Relaxed surfaces of SSi2 (P63/mmc)

Miller indices refer to the conventional cell with roughly a = 3.8 Å, c = 10.0 Å. A slab's termination, or an adsorbate's site, needn't be the most stable one. Unless it was free, the lattice is the bulk crystal's, which may come from another functional.

A (10-13) slab (20 S and 40 Si atoms), relaxed in r2SCAN+rVV10 with the first 22 atoms held:
60
Lattice="7.827 0 0 1.9567 14.183 0 0 0 25.5345" pbc="T T F"
Si 1.957 2.598 10.741
Si 5.87 2.598 10.741
Si 1.957 9.284 11.135
Si 5.87 9.284 11.135
S 1.957 12.874 11.586
S 5.87 12.874 11.586
S 3.913 5.378 11.98
S 7.827 5.378 11.98
Si 3.913 8.968 12.43
Si 7.827 8.968 12.43
Si 1.957 1.472 12.824
Si 5.87 1.472 12.824
Si 3.913 0.168 13.104
Si 7.827 0.168 13.104
Si 3.913 6.855 13.498
Si 7.827 6.855 13.498
S 3.913 10.445 13.949
S 7.827 10.445 13.949
S 1.957 2.948 14.343
S 5.87 2.948 14.343
Si 1.957 6.538 14.793
Si 5.87 6.538 14.793
S 7.447 11.231 6.921
S 5.567 12.205 6.867
S 7.154 5.914 7.013
Si 3.253 13.927 8.228
Si 3.978 5.141 8.352
Si 5.889 6.458 8.749
Si 4.472 11.956 8.716
S 2.331 1.556 8.879
Si 8.203 11.654 8.891
Si 7.914 5.484 8.969
S 1.655 8.4 9.081
S 5.605 8.563 9.08
S 5.838 1.051 9.241
Si 2.258 6.313 9.218
Si 2.47 10.585 9.238
Si 9.235 13.663 9.597
Si 6.236 11.363 10.189
Si 3.894 3.916 10.382
Si 7.818 3.792 10.53
Si 1.86 13.245 15.153
Si 5.745 13.217 15.176
Si 7.715 11.956 15.507
Si 3.772 11.934 15.55
Si 6.256 4.458 15.825
S 1.209 8.127 16.136
Si 0.988 2.349 16.312
Si 2.075 5.071 16.609
S 5.458 7.694 16.61
S 7.744 0.536 16.718
Si 5.898 9.772 16.826
S 4.283 0.339 16.861
Si 3.205 2.132 16.905
Si 4.222 4.17 17.003
Si 1.998 9.872 16.959
Si 7.921 4.134 17.475
Si 3.98 10.896 17.642
Si 7.804 10.922 17.612
S 3.295 5.559 18.342

A (10-13) slab (10 S and 20 Si atoms), relaxed in r2SCAN+rVV10 with the first 12 atoms held:
30
Lattice="3.9135 0 0 1.9567 14.183 0 0 0 25.2545" pbc="T T F"
S 3.913 5.378 10.461
Si 3.913 8.968 10.912
Si 1.957 1.472 11.306
Si 3.913 0.168 11.586
Si 3.913 6.855 11.98
S 3.913 10.445 12.43
S 1.957 2.948 12.824
Si 1.957 6.538 13.275
Si 1.957 13.225 13.669
Si 3.913 11.921 13.949
Si 1.957 4.425 14.343
S 1.957 8.015 14.793
S 1.957 0.439 7.467
Si 3.913 12.494 7.63
S 1.957 7.625 8.211
Si 3.913 6.102 8.371
Si 1.957 11.65 8.669
Si 3.913 3.46 8.813
Si 1.957 2.109 9.025
Si 1.957 9.345 9.592
S 1.957 12.424 10.686
S 3.913 0.969 14.568
Si 3.913 4.048 15.663
Si 3.913 11.284 16.23
Si 1.957 9.933 16.441
Si 3.913 1.743 16.585
Si 1.957 7.291 16.883
S 3.913 5.768 17.044
Si 1.957 0.9 17.625
S 3.913 12.954 17.787

A (0001) slab (8 S and 16 Si atoms), relaxed in r2SCAN+rVV10 with the first 14 atoms held:
24
Lattice="3.9135 0 0 0 6.7784 0 0 0 33.4965" pbc="T T F"
S 1.957 1.13 11.804
S 0 4.519 11.804
Si 1.957 1.13 13.922
Si 0 4.519 13.922
Si 0 2.259 14.63
Si 1.957 5.649 14.63
S 0 2.259 16.748
S 1.957 5.649 16.748
Si 0 2.259 18.866
Si 1.957 5.649 18.866
Si 1.957 1.13 19.574
Si 0 4.519 19.574
S 1.957 1.13 21.692
S 0 4.519 21.692
S 1.957 6.268 6.955
Si 1.957 6.712 8.905
Si 0 5.744 9.805
Si 1.957 2.118 9.889
Si 0 3.412 9.865
Si 1.957 0.023 23.631
Si 0 5.507 23.608
Si 1.957 2.355 23.691
Si 0 3.322 24.591
S 0 2.879 26.542

A (11-23) slab (14 S and 28 Si atoms), relaxed in r2SCAN+rVV10 with the first 15 atoms held:
42
Lattice="6.7784 0 0 3.3892 11.4994 0 0 0 25.9779" pbc="T T F"
Si 2.259 6.809 11.066
S 1.13 3.38 11.306
Si 5.649 11.451 11.546
Si 4.519 0.56 11.908
S 9.038 8.631 12.148
Si 7.908 5.202 12.388
Si 5.649 5.811 12.749
S 4.519 2.382 12.989
Si 9.038 10.452 13.229
Si 4.519 11.061 13.59
S 5.649 7.632 13.83
Si 4.519 4.203 14.07
Si 2.259 4.812 14.432
S 1.13 1.383 14.672
Si 5.649 9.453 14.911
S 1.853 0.355 7.663
S 7.729 5.575 8.03
Si 2.636 2.316 8.266
S 8.48 10.671 8.728
Si 5.167 2.859 8.887
Si 7.593 3.632 9.053
Si 7.639 7.358 9.214
Si 2.71 8.888 9.369
Si 5.296 8.255 9.485
S 4.05 4.558 9.57
Si 1.328 0.882 9.667
Si 5.763 0.848 9.943
Si 4.56 6.325 10.709
S 5.808 9.298 11.313
S 2.36 6.966 14.685
Si 7.939 9.969 15.283
Si 5.804 3.918 16.042
Si 1.398 3.808 16.327
S 4.009 0.282 16.371
Si 8.667 8.036 16.522
Si 6.082 7.399 16.645
Si 4.247 8.942 16.771
Si 0.797 1.169 16.914
Si 5.22 1.894 17.085
S 5.088 5.588 17.248
Si 2.506 2.574 17.919
S 4.391 10.735 17.947
